Relaxed structures: Fm-3m K2PtCl6(111) on Fd-3m Ge(111)

1 cell of K2PtCl6(111) on 3 of Ge(111), with [10-1] along [1-21]; the film is strained by +1.4% and +1.4% in the plane and −0.9% along its normal. The learned potential PET-MAD placed the film on the substrate, for up to three pairs of terminations. DFT then relaxed up to 6 Å on each side of the interface, with the rest of the substrate held and the rest of the film rigid, and the same atoms of each slab alone.

The interface (24 Cl, 42 Ge, 3 H, 8 K and 4 Pt atoms), relaxed in r2SCAN+rVV10:
81
Lattice="0 6.9296 0 -6.0012 -3.4648 0 0 0 57.6" pbc="T T F"
H -5.991 1.156 6.737
H -1.99 1.156 6.737
H -3.99 4.621 6.737
Ge -5.992 1.157 8.279
Ge -1.992 1.157 8.279
Ge -3.992 4.622 8.279
Ge -5.993 -1.153 9.058
Ge -3.993 2.312 9.058
Ge -1.992 5.776 9.058
Ge -5.994 -1.154 11.503
Ge -3.993 2.311 11.503
Ge -1.993 5.775 11.503
Ge -3.994 0.001 12.325
Ge -5.994 3.465 12.325
Ge -1.993 3.465 12.325
Ge -4.001 0 14.774
Ge 0 0 14.774
Ge -2 3.465 14.774
Ge -4.001 -2.31 15.591
Ge -2 1.155 15.591
Ge 0 4.62 15.591
Ge -4.001 -2.31 18.041
Ge -2 1.155 18.041
Ge 0 4.62 18.041
Ge -2 -1.155 18.857
Ge -4.001 2.31 18.857
Ge 0 2.31 18.857
Ge -2 -1.155 21.307
Ge -4.001 2.31 21.307
Ge 0 2.31 21.307
Ge -4.001 0 22.124
Ge 0 0 22.124
Ge -2 3.465 22.124
Ge -3.984 0.013 24.58
Ge -0.02 0.01 24.569
Ge -1.994 3.436 24.577
Ge -4.001 -2.31 25.338
Ge -0.011 4.629 25.369
Ge -2.001 1.148 25.511
Ge -5.895 1.242 27.81
Ge -4.031 4.493 27.763
Ge -2.106 1.232 28.033
Ge -5.951 -1.102 28.505
Ge -2.044 5.725 28.496
Ge -4.064 2.381 29.024
Cl -5.415 -0.908 30.692
Cl -2.047 4.976 30.798
Cl -2.289 1.196 31.674
K -5.285 2.254 32.017
Pt -3.065 -0.756 32.624
Cl -3.873 4.251 33.645
Cl -4.224 0.438 34.22
Cl -1.105 5.987 34.32
K -1.141 2.401 34.427
K -3.051 -0.967 37.021
Cl -0.08 0.855 37.062
Cl -2.959 2.479 37.061
Cl -0.112 4.163 37.062
Pt -1.05 2.499 38.398
Cl -5.141 -0.949 39.731
Cl -1.985 0.834 39.732
Cl -2.024 4.141 39.733
K -5.05 2.499 39.774
Cl -4.08 0.855 42.593
K -1.051 2.498 42.551
Cl -4.113 4.163 42.593
Cl -0.958 5.944 42.592
Pt -5.051 2.499 43.928
K -3.05 -0.966 45.305
Cl -0.023 0.676 45.264
Cl -5.986 0.834 45.262
Cl -3.141 2.516 45.262
Cl -4.944 -1.002 48.123
Cl -2.131 0.691 48.126
K -5.051 2.497 48.069
Cl -2.074 4.339 48.126
Pt -3.051 -0.967 49.492
K -1.042 2.501 50.574
Cl -4.042 0.68 50.813
Cl -3.981 4.28 50.817
Cl -1.129 5.999 50.813

The strained slab of Fm-3m K2PtCl6(111) alone (24 Cl, 8 K and 4 Pt atoms), relaxed in r2SCAN+rVV10:
36
Lattice="0 6.9296 0 -6.0012 -3.4648 0 0 0 33.6" pbc="T T F"
Cl -5.015 -1.036 7.17
Cl -2.212 0.751 7.162
Cl -2.065 4.36 7.159
K -5.088 2.511 7.393
Pt -3.093 -0.953 8.48
Cl -4.107 0.646 9.846
Cl -3.965 4.294 9.844
Cl -1.194 6.057 9.836
K -1.096 2.509 9.867
K -3.096 -0.96 12.664
Cl -0.125 0.862 12.706
Cl -3.004 2.486 12.704
Cl -0.157 4.17 12.705
Pt -1.095 2.507 14.041
Cl -5.186 -0.941 15.374
Cl -2.03 0.841 15.374
K -5.095 2.507 15.417
Cl -2.069 4.149 15.376
Cl -4.126 0.862 18.236
K -1.096 2.505 18.194
Cl -4.158 4.17 18.236
Cl -1.003 5.951 18.235
Pt -5.096 2.507 19.571
K -3.095 -0.958 20.948
Cl -0.068 0.684 20.907
Cl -3.186 2.523 20.905
Cl -0.03 4.306 20.905
K -5.096 2.504 23.712
Cl -4.989 -0.994 23.766
Cl -2.176 0.698 23.768
Cl -2.119 4.346 23.769
Pt -3.096 -0.96 25.135
K -1.087 2.508 26.217
Cl -4.087 0.688 26.456
Cl -4.026 4.288 26.46
Cl -1.174 6.006 26.456
